Relaxed structures: amorphous SiO2/HfO2 with an oxide layer of 50% Nd and 50% Ra

Each slab has the added oxide between SiO2 below and HfO2 above. Learned potentials melted, quenched and relaxed it. DFT then relaxed only its middle, for up to 12 steps.

A slab (Hf24Nd4O106Ra4Si24), relaxed in r2SCAN:
162
Lattice="10.5 0 0 0 10.5 0 0 0 30" pbc="T T F"
O 0.8 4.905 5.404
O 2.121 7.28 5.388
O 0.813 2.128 5.749
O 3.674 9.359 5.693
O 4.831 1.484 5.797
O 10.127 7.461 5.759
O 3.021 3.514 5.864
Si 0.868 6.426 5.971
O 6.137 9.443 6.028
Si 1.425 3.586 6.152
O 0.05 10.174 6.162
Si 4.831 10.38 6.271
Si 3.241 7.932 6.359
O 5.405 4.219 6.537
O 4.287 6.705 6.544
Si 4.372 2.923 6.553
Si 9.913 8.779 6.712
O 6.742 6.724 6.78
Si 0.687 0.964 6.899
O 8.355 8.876 6.942
Si 6.857 8.357 7.024
Si 5.452 5.758 7.151
O 2.126 0.716 7.641
O 1.055 6.288 7.59
O 1.073 3.748 7.727
O 2.691 8.242 7.877
O 4.603 10.493 7.864
O 10.264 1.556 8.123
O 4.023 2.496 8.096
O 0.096 8.623 8.174
Si 3.498 0.993 8.494
Si 1.317 7.613 8.48
O 6.269 8.581 8.51
O 5.309 5.519 8.757
Si 0.381 2.865 8.882
O 9.557 3.773 9.22
O 6.571 0.424 9.924
O 5.883 2.995 9.891
Si 6.074 9.356 9.907
Si 5.87 4.619 10.015
O 1.29 7.138 10.03
O 3.25 0.824 10.062
O 1.27 2.816 10.222
O 7.471 4.914 10.414
O 4.563 9.194 10.448
Si 8.742 3.873 10.592
Si 6.653 1.831 10.736
O 8.185 2.387 10.932
O 6.957 8.526 10.965
O 4.713 4.975 11.091
Si 3.447 10.131 11.173
O 2.085 9.216 11.289
Si 1.711 7.673 11.502
O 10.028 4.212 11.688
Si 1.03 3.324 11.75
O 2.97 6.794 12.039
O 6.035 1.664 12.209
Si 3.619 5.316 12.21
O 2.277 4.316 12.267
O 3.756 0.105 12.635
Si 7.079 8.515 12.563
O 0.871 2.112 12.746
O 0.546 7.544 12.668
O 8.687 8.522 12.73
O 6.31 7.242 13.199
O 7.353 4.841 13.329
O 6.449 9.775 13.342
Si 6.502 0.913 13.58
O 4.525 5.271 13.578
Si 10.054 8.567 13.596
O 8.096 1.201 13.777
Nd 9.532 5.43 13.831
Si 6.139 5.736 13.827
O 0.266 9.989 13.784
Hf 9.971 1.508 14.17
Nd 2.717 10.065 14.564
O 9.982 3.438 14.657
O 5.655 1.25 14.879
O 9.595 7.767 14.929
O 6.308 5.868 15.439
O 0.567 5.755 15.546
O 2.274 1.481 15.646
Nd 2.155 4.156 15.637
O 9.962 1.063 16.073
O 1.715 8.543 16.111
O 4.154 9.626 16.363
Ra 7.102 9.172 16.478
O 3.279 6.171 16.57
O 4.179 3.731 16.769
Hf 0.171 7.323 16.792
Nd 4.625 1.492 16.916
Hf 5.169 5.508 16.998
Hf 1.021 1.313 17.296
Ra 8.629 3.352 17.292
O 1.075 3.207 17.378
Hf 3.296 8.083 17.38
O 9.649 8.926 17.576
O 5.215 7.399 17.74
O 6.607 1.058 17.911
O 9.491 6.002 17.963
O 2.765 0.919 18.408
O 6.389 4.777 18.411
O 1.549 7.189 18.392
O 10.134 0.961 18.886
O 7.414 9.43 19.201
O 3.228 8.771 19.424
Hf 9.374 9.553 19.438
O 10.231 3.776 19.658
Ra 2.72 3.902 19.678
O 5.211 2.467 19.846
Hf 6.638 0.915 19.878
Hf 9.771 5.706 19.885
O 7.858 2.596 20.061
O 10.057 7.773 20.099
Hf 2.874 0.271 20.254
Hf 6.369 4.048 20.288
Ra 5.772 7.728 20.333
Hf 1.588 7.79 20.293
Hf 9.96 2.082 20.631
O 1.158 9.754 20.684
O 4.851 0.03 20.802
O 1.463 1.777 20.757
O 8.049 5.383 20.808
O 1.212 5.846 20.831
O 8.512 0.372 20.905
O 4.841 5.23 20.873
O 2.993 3.844 22.505
O 6.491 3.845 22.507
O 9.992 3.84 22.509
O 2.993 9.092 22.521
O 6.491 9.093 22.521
O 9.992 9.089 22.52
O 2.993 1.118 22.709
O 6.496 1.118 22.711
O 9.993 1.112 22.714
O 2.992 6.37 22.706
O 6.498 6.37 22.711
O 9.995 6.368 22.707
Hf 1.245 0.003 23.005
Hf 4.743 0.005 23.005
Hf 8.242 0.003 23.007
Hf 1.243 5.255 22.991
Hf 4.744 5.258 22.991
Hf 8.245 5.255 22.995
Hf 2.994 2.594 24.091
Hf 6.494 2.593 24.092
Hf 9.994 2.589 24.093
Hf 2.994 7.836 24.101
Hf 6.495 7.839 24.102
Hf 9.995 7.836 24.101
O 1.244 1.445 24.523
O 4.744 1.447 24.521
O 8.244 1.444 24.526
O 1.246 3.884 24.462
O 4.74 3.886 24.462
O 8.24 3.882 24.464
O 1.243 6.69 24.522
O 4.744 6.691 24.52
O 8.249 6.689 24.525
O 1.244 9.131 24.477
O 4.742 9.131 24.477
O 8.239 9.13 24.478

A slab (Hf24Nd4O106Ra4Si24), relaxed in r2SCAN:
162
Lattice="10.5 0 0 0 10.5 0 0 0 30" pbc="T T F"
O 8.537 1.519 5.413
O 7.627 9.33 5.449
O 7.318 6.586 5.515
O 9.685 7.836 5.645
O 8.149 4.062 5.688
O 0.241 3.421 5.755
O 1.026 5.926 5.919
Si 7.677 0.293 6.143
Si 9.214 2.897 6.072
O 5.529 4.662 6.059
Si 8.112 7.9 6.079
Si 7.079 5.138 6.249
O 2.837 4.144 6.307
Si 0.442 7.311 6.497
O 6.146 0.677 6.577
Si 1.261 4.443 6.556
O 1.574 8.473 6.763
Si 4.309 4.074 6.985
O 4.557 2.524 7.297
O 8.451 0.153 7.561
O 9.367 2.627 7.67
O 7.882 7.853 7.7
O 7.405 5.312 7.841
Si 5.653 1.527 7.896
O 10.353 6.924 7.948
O 3.285 7.091 8.061
Si 2.449 8.462 8.147
O 0.984 4.418 8.176
Si 8.473 1.536 8.43
O 4.376 4.827 8.42
O 7.002 2.208 8.499
O 3.362 9.729 8.495
Si 7.291 6.694 8.689
O 5.745 7.101 8.837
Si 4.351 6.326 8.996
O 5 0.9 9.209
Si 0.161 7.438 9.439
O 1.5 8.332 9.456
Si 3.614 0.278 9.731
Si 0.316 4.512 9.658
O 9.126 1.182 9.843
O 2.357 1.291 9.997
O 9.263 4.137 9.973
O 9.515 8.39 9.988
O 8.004 6.341 10.096
O 0.525 6.065 10.259
O 1.441 3.798 10.595
O 4.107 6.08 10.591
O 6.449 4.487 10.993
Si 8.097 4.913 10.972
O 4.012 10.053 11.116
Si 1.839 2.298 11.221
Si 9.455 1.152 11.412
Si 9.181 8.644 11.54
Si 5.261 5.427 11.676
O 0.329 1.916 11.779
O 7.574 8.776 11.778
O 9.705 10.144 11.899
O 8.251 1.846 12.239
O 6.141 6.66 12.169
Nd 2.078 5.831 12.345
O 2.874 2.483 12.359
O 8.727 4.849 12.423
O 9.899 7.708 12.598
Si 4.621 10.273 12.604
O 5.71 0.996 12.73
O 4.25 4.977 12.837
Si 6.606 8.018 12.849
O 5.283 8.9 13.077
Si 7.183 1.402 13.43
O 2.307 7.833 13.549
O 3.327 10.45 13.598
O 1.251 4.808 14.09
O 7.877 0.194 14.224
Nd 9.766 3.649 14.186
O 7.32 7.737 14.245
Si 2.263 9.315 14.184
O 7.06 2.711 14.373
O 0.842 10.031 14.442
Ra 4.203 2.742 14.542
Nd 9.277 8.987 14.464
O 5.537 0.389 15.611
O 10.141 1.846 15.593
O 2.673 9.177 15.788
Ra 2.422 6.348 16.048
Ra 6.917 6.084 16.084
O 9.29 4.591 16.377
Nd 1.099 0.633 16.64
Hf 4.383 9.843 16.629
Ra 7.689 1.444 16.701
O 4.503 4.629 16.726
O 9.13 8.19 16.677
O 4.659 7.875 17.035
O 3.408 1.218 17.125
Hf 9.89 4.512 18.201
O 0.645 2.882 18.291
O 0.629 6.372 18.305
O 0.419 9.641 18.427
Hf 9.703 7.966 18.498
O 5.635 10.085 18.482
O 5.747 2.674 18.552
Hf 4.668 4.521 18.619
O 5.871 6.283 18.639
O 3.184 9.615 18.606
Hf 4.196 1.283 18.972
O 3.281 6.034 19.017
O 8.712 6.102 19.002
Hf 4.312 7.883 19.021
O 8.409 3.56 19.098
O 3.301 3.201 19.352
O 8.047 8.386 19.648
O 7.994 0.938 19.691
Hf 1.442 2.617 20.104
Hf 7.048 2.668 20.123
Hf 1.597 6.396 20.142
Hf 7.111 6.452 20.114
Hf 1.645 9.75 20.074
Hf 6.856 9.94 20.091
O 2.762 0.973 20.307
O 0.641 4.551 20.532
O 5.982 4.569 20.537
O 0.295 7.974 20.536
O 2.809 8.022 20.463
O 0.354 0.992 20.648
O 5.675 8.047 20.576
O 5.553 1.083 20.65
O 6.843 2.785 22.238
O 6.842 6.29 22.241
O 6.841 9.796 22.236
O 1.596 2.781 22.259
O 1.595 6.285 22.262
O 1.596 9.787 22.26
O 4.314 2.788 22.442
O 9.569 2.782 22.446
O 4.312 6.289 22.438
O 9.569 6.286 22.449
O 4.312 9.789 22.44
O 9.568 9.785 22.444
Hf 0.186 1.034 22.741
Hf 5.431 1.039 22.721
Hf 0.183 4.534 22.743
Hf 5.43 4.539 22.722
Hf 0.185 8.037 22.743
Hf 5.429 8.04 22.719
Hf 2.851 2.785 23.841
Hf 8.091 2.784 23.827
Hf 2.851 6.287 23.841
Hf 8.092 6.287 23.828
Hf 2.851 9.787 23.841
Hf 8.092 9.787 23.825
O 1.555 1.038 24.218
O 6.799 1.043 24.197
O 1.554 4.536 24.218
O 6.798 4.541 24.195
O 1.555 8.038 24.218
O 6.799 8.046 24.191
O 4 1.036 24.258
O 9.241 1.033 24.26
O 3.998 4.538 24.256
O 9.238 4.534 24.259
O 3.999 8.037 24.257
O 9.239 8.037 24.261

A slab (Hf24Nd4O106Ra4Si24), relaxed in r2SCAN:
162
Lattice="10.5 0 0 0 10.5 0 0 0 30" pbc="T T F"
O 0.289 7.352 5.437
O 8.168 8.371 5.436
O 7.539 0.433 5.596
O 8.546 5.795 5.645
O 2.95 8.216 5.642
O 5.524 9.154 5.567
O 7.878 3.098 5.971
Si 9.219 7.242 5.97
Si 7.068 9.426 6.037
O 3.415 0.221 6.298
O 10.325 4.081 6.342
Si 4.06 9.236 6.297
O 9.895 1.526 6.364
Si 1.636 7.568 6.364
Si 8.265 1.59 6.473
O 1.94 2.366 6.491
Si 8.732 4.411 6.464
Si 0.412 2.685 6.907
O 2.099 6.208 7.136
Si 2.875 1.327 7.341
O 9.375 7.399 7.588
O 1.203 8.597 7.553
O 7.112 9.356 7.669
O 4.313 8.902 7.848
O 4.19 2.051 7.987
O 8.316 4.594 8.008
O 7.849 1.303 8.051
O 9.588 9.929 8.301
Si 10.303 8.498 8.351
O 1.874 0.763 8.531
O 0.317 2.795 8.536
O 5.764 4.244 8.537
O 3.12 4.274 8.561
Si 2.657 5.803 8.611
Si 8.041 10.284 8.637
Si 4.426 3.384 8.89
O 3.954 6.67 9.067
Si 7.229 4.371 9.213
Si 4.027 8.287 9.321
Si 0.986 1.701 9.507
O 1.469 5.79 9.708
O 0.078 8.264 9.932
O 2.621 8.708 10.03
O 7.765 9.906 10.138
O 7.279 3.049 10.215
O 7.38 5.69 10.165
O 10.363 0.871 10.318
O 5.111 8.813 10.381
O 4.641 3.122 10.483
O 1.937 2.383 10.622
O 5.671 0.836 10.799
Si 1.335 8.473 10.948
Si 5.995 2.402 11.074
O 9.791 5.566 11.135
Si 0.887 5.709 11.213
Si 8.306 6.155 11.412
O 8.402 7.763 11.573
Si 7.982 9.307 11.608
Si 5.235 9.956 11.563
Si 10.458 0.45 11.888
O 1.347 7.136 11.883
O 1.121 9.786 11.934
O 1.379 4.448 12.123
Si 1.7 2.843 12.164
O 9.054 10.308 12.309
O 6.59 9.467 12.396
O 0.306 1.926 12.581
O 6.293 2.651 12.623
O 4.098 10.066 12.649
O 7.831 5.495 12.796
O 2.816 2.466 13.212
Nd 8.454 2.763 13.732
O 5.368 5.739 13.922
Nd 2.391 0.008 14.204
Nd 4.733 3.586 14.246
Si 6.944 5.833 14.206
O 0.179 0.038 14.62
O 8.021 0.915 14.757
O 7.486 7.153 14.914
O 7.303 4.396 14.973
Ra 6.029 9.554 15.176
O 2.455 8.556 15.281
O 9.691 2.723 15.732
O 5.696 2.205 15.842
Hf 9.557 0.73 16.049
O 3.364 3.528 16.065
O 3.365 0.431 16.315
Ra 9.748 7.64 16.321
O 8.141 9.808 16.913
Nd 7.562 3.45 17.134
Ra 1.153 4.328 17.07
Hf 2.691 9.075 17.133
Hf 4.183 2.127 17.166
O 0.589 10.236 17.386
O 9.039 5.109 17.635
O 4.57 8.663 17.792
O 1.678 7.476 17.967
O 8.703 1.708 18.147
O 5.498 3.274 18.38
Hf 7.469 0.026 18.619
O 5.532 0.695 18.56
O 2.577 2.468 18.636
O 9.19 7.375 18.824
O 2.659 9.779 19.189
Ra 5.402 5.861 19.307
Hf 0.763 10.367 19.379
O 2.379 5.28 19.53
Hf 9.181 5.396 19.622
Hf 4.624 9.438 19.688
O 9.155 10.266 19.703
O 0.015 3.752 19.767
O 7.846 3.815 19.794
O 6.785 8.997 19.768
Hf 1.875 7.229 19.942
Hf 5.457 2.262 20.203
Hf 9.122 2.271 20.165
Hf 2.199 3.425 20.305
O 3.854 7.656 20.363
Hf 8.805 8.322 20.424
O 0.455 8.731 20.404
O 7.294 1.309 20.63
O 4.197 0.788 20.733
O 0.519 1.399 20.653
O 4.129 3.681 20.712
O 7.715 6.437 20.712
O 0.238 6.234 20.755
O 2.169 2.396 22.362
O 5.665 2.393 22.361
O 9.168 2.391 22.361
O 2.161 7.644 22.357
O 5.668 7.642 22.358
O 9.171 7.641 22.358
O 9.168 5.113 22.548
O 9.168 10.365 22.549
O 2.167 5.118 22.552
O 5.668 5.116 22.552
O 2.168 10.37 22.553
O 5.668 10.366 22.55
Hf 0.419 0.986 22.844
Hf 3.919 0.987 22.845
Hf 7.418 0.984 22.843
Hf 0.417 6.236 22.84
Hf 3.917 6.234 22.84
Hf 7.419 6.233 22.841
Hf 5.668 3.648 23.944
Hf 9.168 3.649 23.943
Hf 2.167 3.65 23.945
Hf 2.166 8.898 23.941
Hf 5.667 8.899 23.94
Hf 9.168 8.898 23.941
O 0.418 2.358 24.316
O 3.918 2.359 24.317
O 7.417 2.357 24.312
O 0.417 7.607 24.314
O 3.914 7.609 24.308
O 7.419 7.607 24.311
O 0.415 4.8 24.37
O 3.917 4.8 24.37
O 7.419 4.799 24.371
O 0.416 10.049 24.37
O 3.918 10.049 24.37
O 7.417 10.048 24.369

A slab (Hf24Nd4O106Ra4Si24), relaxed in r2SCAN:
162
Lattice="10.5 0 0 0 10.5 0 0 0 30" pbc="T T F"
O 8.62 4.161 5.293
O 5.714 4.137 5.485
O 0.747 5.16 5.45
O 2.702 7.331 5.578
O 5.277 7.773 5.764
O 3.892 2.138 5.912
O 7.341 6.293 5.902
Si 7.195 4.681 5.963
Si 10.064 4.243 6.112
O 3.81 9.864 6.09
O 3.202 4.806 6.201
Si 2.022 5.938 6.167
Si 4.367 3.67 6.335
Si 3.845 8.242 6.332
O 0.061 2.708 6.461
Si 6.628 7.547 6.618
O 7.486 8.92 6.55
O 9.301 0.423 6.731
Si 3.911 0.792 6.87
Si 8.727 9.537 7.382
O 7.202 4.192 7.501
O 1.394 6.51 7.55
O 9.757 8.275 7.464
Si 9.943 1.676 7.585
O 9.688 4.899 7.563
O 2.667 0.768 7.881
O 5.21 1.019 7.866
O 4.679 3.568 7.925
O 3.847 7.892 7.936
O 6.277 7.185 8.185
Si 0.535 7.675 8.27
Si 8.517 4.153 8.42
O 8.979 2.593 8.537
O 1.433 8.998 8.514
O 0.371 0.977 8.717
O 8.257 10.079 8.832
Si 1.675 0.043 8.918
Si 5.148 2.332 8.853
Si 4.896 7.31 9.043
O 4.334 5.859 9.45
O 8.37 5.056 9.73
O 0.094 7.061 9.699
O 6.48 2.742 9.755
O 4.179 1.817 10.037
O 4.811 8.29 10.25
O 2.128 0.297 10.469
Si 8.084 10.206 10.45
Si 3.558 5.416 10.818
O 2.747 4.044 10.86
O 8.23 1.242 11.008
Si 3.453 0.95 11.146
O 2.332 6.545 11.072
Si 0.748 6.573 11.096
O 9.076 9.146 11.149
O 6.638 9.839 11.097
Si 7.202 2.505 11.216
Si 8.794 5.138 11.279
O 10.458 5.122 11.464
Si 5.29 9.046 11.536
O 8.083 3.767 11.829
O 4.204 10.195 11.827
O 8.38 6.586 11.922
O 4.605 5.57 11.998
O 0.274 7.584 12.279
Si 9.197 7.999 12.319
O 6.087 2.184 12.356
O 3.409 1.835 12.547
O 5.488 8.246 12.88
Nd 1.94 3.813 12.976
Si 4.835 2.275 13.413
O 0.756 1.922 13.723
O 8.784 8.623 13.725
O 4.362 3.64 14.061
Nd 4.509 6.16 14.11
Nd 6.796 9.708 14.134
O 2.306 5.563 14.306
O 5.114 1.12 14.539
Ra 2.566 0.046 14.902
O 8.089 0.983 15.102
Hf 9.885 1.856 15.09
O 6.527 7.252 15.222
O 3.756 8.254 15.364
O 9.781 3.731 15.613
Si 7.266 6.334 16.295
O 0.334 0.841 16.437
O 6.892 4.742 16.366
O 6.499 9.618 16.369
O 8.874 6.322 16.551
Ra 9.23 9.115 16.611
O 4.429 6.065 16.747
Ra 1.748 6.22 16.687
Nd 6.141 1.401 16.819
Hf 5.008 8.276 16.818
Hf 8.883 4.284 17.23
O 4.262 10.261 17.408
O 6.627 6.907 17.734
O 8.009 2.585 17.882
O 4.96 3.126 18.123
Hf 5.428 5.111 18.143
O 0.149 4.332 18.281
O 0.661 8.606 18.251
O 4.085 8.086 18.703
O 7.79 8.662 18.932
O 7.563 4.882 18.975
O 6.078 0.741 19.233
O 3.75 5.081 19.299
Ra 0.577 1.228 19.358
Hf 4.297 10.136 19.388
O 3.22 1.265 19.641
Hf 7.577 6.839 19.741
Hf 7.597 2.906 19.911
O 8.585 1.18 20.02
Hf 3.934 3.093 19.969
O 9.605 6.495 20.038
Hf 0.416 4.874 20.144
O 1.748 6.418 20.054
Hf 0.524 8.105 20.078
O 5.699 6.351 20.151
Hf 7.499 10.075 20.239
Hf 3.75 6.958 20.28
O 2.042 3.66 20.626
O 2.417 8.929 20.618
O 5.783 3.483 20.674
O 9.29 3.729 20.674
O 5.665 9.173 20.713
O 9.409 9.208 20.747
O 0.498 2.365 22.294
O 3.996 2.37 22.291
O 7.504 2.365 22.294
O 0.501 7.614 22.302
O 4 7.619 22.299
O 7.509 7.614 22.302
O 0.499 4.893 22.495
O 4.001 4.897 22.487
O 7.501 4.893 22.491
O 0.496 10.142 22.497
O 3.998 10.144 22.491
O 7.501 10.141 22.496
Hf 2.25 3.782 22.775
Hf 5.75 3.783 22.775
Hf 9.25 3.78 22.779
Hf 2.247 9.031 22.784
Hf 5.748 9.031 22.783
Hf 9.25 9.028 22.788
Hf 0.497 1.12 23.882
Hf 3.997 1.12 23.876
Hf 7.499 1.117 23.88
Hf 0.5 6.365 23.886
Hf 4.002 6.367 23.881
Hf 7.503 6.364 23.885
O 5.746 2.414 24.246
O 2.247 2.415 24.25
O 9.248 2.413 24.255
O 2.254 5.22 24.303
O 5.75 5.22 24.302
O 9.249 5.218 24.307
O 2.249 7.663 24.258
O 5.752 7.662 24.255
O 9.253 7.661 24.264
O 2.248 10.474 24.306
O 5.746 10.474 24.304
O 9.247 10.472 24.31

A slab (Hf24Nd4O106Ra4Si24), relaxed in r2SCAN:
162
Lattice="10.5 0 0 0 10.5 0 0 0 29" pbc="T T F"
O 6.755 5.609 5.028
O 3.919 6.022 5.018
O 9.316 6.219 5.035
O 10.026 8.776 5.034
O 8.464 3.611 5.202
O 1.366 6.71 5.2
O 8.96 0.891 5.417
Si 8.218 5.173 5.601
Si 10.4 7.28 5.602
O 2.693 2.35 5.715
Si 5.292 5.45 5.701
O 5.055 3.831 5.769
O 0.951 0.298 5.882
Si 9.948 10.167 5.884
Si 8.991 2.382 6.121
Si 2.692 6.386 6.052
O 4.995 1.237 6.409
Si 4.161 2.634 6.386
O 0.071 2.704 6.393
Si 1.38 1.749 6.48
O 3.12 7.67 6.946
O 5.299 9.043 7.02
O 2.547 5.173 7.145
O 5.401 6.365 7.068
O 8.339 5.241 7.22
O 10.437 7.407 7.233
O 9.418 9.768 7.383
Si 5.199 0.071 7.535
O 8.08 2.36 7.475
Si 4.609 7.704 7.603
O 3.86 3.095 7.908
O 1.715 1.569 8.043
O 6.625 0.3 8.243
Si 9.597 8.398 8.232
O 3.906 0.121 8.513
Si 3.162 4.442 8.473
O 8.208 7.57 8.502
Si 7.373 1.656 8.74
Si 8.342 5.941 8.661
Si 2.807 1.108 9.215
O 6.143 2.57 9.215
O 4.494 7.858 9.217
O 4.231 5.342 9.343
O 1.956 4.16 9.515
O 9.718 5.629 9.455
O 7.122 5.43 9.628
O 10.332 8.613 9.624
O 8.362 1.294 9.955
O 2.008 0.101 10.204
O 3.655 2.155 10.166
Si 3.962 6.687 10.302
Si 5.248 2.34 10.583
O 2.377 6.479 10.642
Si 2.042 4.881 10.998
Si 9.698 5.446 11.067
Si 9.825 8.529 11.148
Si 6.983 4.806 11.163
Nd 5.891 9.289 11.18
O 5.597 0.964 11.313
O 8.551 9.562 11.332
O 5.832 3.675 11.383
Si 8.816 0.811 11.458
O 10.434 1.018 11.458
O 8.553 4.374 11.474
Si 1.237 0.086 11.616
O 0.542 4.827 11.628
O 4.72 7.219 11.595
O 9.524 7.011 11.677
O 3.059 4.259 12.021
O 0.579 9.091 12.013
O 6.837 5.98 12.225
O 8.142 1.366 12.74
O 2.269 0.454 12.765
O 5.916 8.985 13.32
Hf 6.225 7.083 13.71
Nd 3.192 4.629 14.254
O 1.388 5.88 14.281
Si 2.09 0.151 14.38
Nd 0.189 7.634 14.382
Ra 10.054 3.571 14.674
O 7.863 7.393 14.713
O 1.959 9.051 14.65
O 0.683 0.818 14.825
Ra 6.623 1.305 14.891
O 5.003 6.118 14.942
O 3.435 0.673 15.11
O 7.493 4.092 15.207
O 2.072 3.172 15.553
O 4.763 3.256 15.637
O 9.66 9.066 16.124
Hf 6.077 4.703 16.243
O 9.936 6.325 16.299
O 8.948 1.689 16.447
Hf 10.309 0.371 16.637
Hf 3.321 2.131 16.646
Ra 3.792 8.764 16.573
Hf 8.339 7.576 16.711
O 6.671 6.477 17.234
O 1.768 0.761 17.462
O 4.779 0.743 17.586
O 6.283 3.835 18.021
O 1.844 7.248 18.017
O 7.442 8.835 18.004
O 0.502 4.125 18.148
Hf 0.244 6.108 18.141
O 3.431 3.586 18.161
O 10.02 0.223 18.685
O 9.082 7.032 18.735
O 4.442 7.325 18.678
Ra 8.653 2.764 19.109
Hf 6.278 7.336 19.095
O 3.228 9.505 19.45
Hf 1.567 0.343 19.464
Hf 4.752 0.401 19.546
Hf 1.913 3.805 19.547
Hf 5.007 3.928 19.534
O 3.186 1.683 19.789
Hf 2.747 7.259 19.807
Nd 8.969 9.115 19.846
O 3.395 5.278 19.984
O 5.92 2.111 20.11
O 0.761 2.176 20.141
O 6.166 5.563 20.104
O 0.997 5.738 20.098
O 6.118 9.181 20.128
O 0.842 8.988 20.166
O 4.635 0.343 21.759
O 9.886 0.348 21.756
O 4.639 3.844 21.759
O 9.889 3.849 21.758
O 4.641 7.349 21.762
O 9.892 7.342 21.759
O 1.91 0.343 21.952
O 7.16 0.344 21.955
O 1.914 3.844 21.954
O 7.164 3.845 21.953
O 1.919 7.343 21.953
O 7.166 7.342 21.954
Hf 0.796 2.094 22.239
Hf 6.046 2.095 22.242
Hf 0.798 5.595 22.243
Hf 6.05 5.593 22.243
Hf 0.799 9.092 22.239
Hf 6.047 9.092 22.244
Hf 3.381 0.342 23.341
Hf 8.631 0.344 23.34
Hf 3.382 3.841 23.343
Hf 8.633 3.844 23.342
Hf 3.385 7.343 23.344
Hf 8.635 7.343 23.343
O 4.673 2.093 23.711
O 9.923 2.096 23.709
O 4.676 5.591 23.712
O 9.927 5.594 23.714
O 4.676 9.095 23.716
O 9.925 9.096 23.707
O 2.232 2.091 23.769
O 7.483 2.096 23.77
O 2.235 5.594 23.772
O 7.486 5.593 23.772
O 2.234 9.092 23.768
O 7.485 9.092 23.769

A slab (Hf24Nd4O106Ra4Si24), relaxed in r2SCAN:
162
Lattice="10.5 0 0 0 10.5 0 0 0 30" pbc="T T F"
O 10.09 9.16 5.35
O 9.346 1.275 5.434
O 10.116 6.56 5.419
O 9.196 4.045 5.565
O 2.081 8.043 5.659
Si 0.441 7.893 5.931
O 7.469 5.895 6.1
Si 9.2 10.285 6.125
Si 9.087 5.543 6.21
O 4.703 9.292 6.249
O 7.614 9.796 6.222
O 5.853 1.203 6.416
Si 9.341 2.633 6.354
O 4.55 5.86 6.406
Si 3.198 8.731 6.731
Si 6.062 10.117 6.761
O 5.995 3.833 6.877
Si 6.083 5.442 6.873
O 8.076 2.392 7.334
O 0.166 2.857 7.257
O 2.293 9.936 7.325
Si 6.465 2.39 7.359
O 10.027 10.475 7.531
Si 3.392 6.002 7.607
O 0.282 7.858 7.572
O 1.754 5.787 7.674
O 9.614 5.577 7.787
O 3.493 7.612 7.884
Si 1.002 10.329 8.225
O 6.267 6.156 8.316
Si 0.398 6.431 8.383
O 6.15 9.936 8.377
O 3.85 4.76 8.577
O 1.461 1.271 8.806
Si 0.568 2.601 8.799
O 6.029 2.026 8.877
O 1.534 3.747 9.424
Si 5.994 0.542 9.567
O 0.963 9.466 9.606
O 9.735 2.548 9.754
Si 2.986 4.282 9.911
Si 6.54 6.292 9.866
O 4.425 0.38 10.04
O 0.234 6.567 9.957
O 8.135 6.196 10.052
O 5.897 7.669 10.441
O 2.752 5.652 10.748
O 7.018 0.328 10.757
O 5.89 5.153 10.81
O 3.655 3.225 10.929
Si 9.502 6.071 10.872
Si 9.204 3.064 11.203
Si 1.21 9.442 11.211
O 7.583 3.284 11.338
O 9.841 4.578 11.394
O 2.037 8.051 11.466
Si 4.019 0.149 11.557
O 2.407 10.495 11.76
Si 6.56 4.327 12.038
Si 2.705 6.693 11.951
Si 5.489 7.978 11.973
O 10.419 9.72 12.069
O 9.315 7.006 12.165
O 4.857 9.415 12.164
O 9.619 2.14 12.432
Si 3.96 2.891 12.523
O 4.281 6.99 12.508
Nd 8.342 0.156 12.574
O 4.43 1.316 12.589
O 5.352 3.694 12.885
O 6.854 7.885 12.875
O 7.419 5.335 13.034
Si 8.078 6.833 13.212
O 2.068 6.207 13.339
O 2.738 2.979 13.518
Ra 0.451 4.041 14.098
Nd 2.321 0.241 14.521
O 7.415 0.451 14.573
O 8.736 7.134 14.621
Hf 3.386 7.126 14.755
O 3.835 9.075 14.977
O 0.647 9.274 15.095
O 4.663 6.088 15.587
Hf 0.03 7.428 15.753
Nd 5.661 0.247 16.087
O 1.937 6.946 16.067
O 3.437 1.191 16.169
O 0.275 2.627 16.366
O 10.055 5.37 16.354
Ra 9.308 0.369 16.495
Ra 6.977 6.302 16.623
O 6.795 8.934 16.986
O 9.785 8.188 17.314
O 5.904 2.297 17.376
Nd 3.505 2.932 17.68
Hf 10.168 3.879 17.711
Ra 3.232 8.462 18.057
O 8.701 2.369 18.5
O 1.469 4.241 18.518
O 8.316 4.856 18.515
O 5.198 10.238 18.602
O 5.096 4.447 18.66
O 1.127 9.878 18.743
Hf 6.862 3.282 18.828
O 8.533 10.123 18.928
Hf 6.749 8.89 18.995
O 5.614 7.241 19.16
Hf 10.049 8.611 19.268
O 3.24 1.66 19.555
O 8.243 7.622 19.722
O 3.052 6.633 19.8
O 0.174 6.807 19.796
O 0.055 1.835 20.225
Hf 1.586 5.343 20.244
Hf 4.82 5.697 20.209
Hf 1.581 0.58 20.279
Hf 4.932 0.638 20.343
Hf 8.748 1.053 20.293
O 6.7 1.906 20.255
Hf 8.654 5.758 20.311
O 6.821 4.759 20.695
O 3.292 4.373 20.847
O 10.185 4.535 20.8
O 6.558 9.821 20.817
O 3.304 9.911 20.813
O 10.22 9.861 20.873
O 1.498 0.519 22.435
O 5.009 0.514 22.439
O 8.509 0.519 22.437
O 1.493 5.767 22.432
O 5.009 5.764 22.434
O 8.497 5.769 22.435
O 1.498 3.243 22.625
O 5.001 3.238 22.623
O 8.499 3.243 22.628
O 1.504 8.494 22.621
O 5.006 8.491 22.627
O 8.505 8.492 22.632
Hf 3.25 4.357 22.913
Hf 6.75 4.361 22.918
Hf 10.247 4.362 22.916
Hf 3.255 9.61 22.918
Hf 6.757 9.609 22.921
Hf 10.254 9.614 22.919
Hf 1.499 1.777 24.017
Hf 5.002 1.776 24.018
Hf 8.501 1.776 24.018
Hf 1.501 7.027 24.012
Hf 5.003 7.024 24.015
Hf 8.503 7.024 24.019
O 3.251 0.485 24.386
O 6.758 0.486 24.39
O 10.254 0.485 24.392
O 3.25 2.926 24.443
O 6.747 2.927 24.447
O 10.249 2.928 24.445
O 3.251 5.734 24.377
O 6.752 5.734 24.391
O 10.248 5.735 24.387
O 3.251 8.174 24.443
O 6.752 8.176 24.449
O 10.257 8.177 24.445
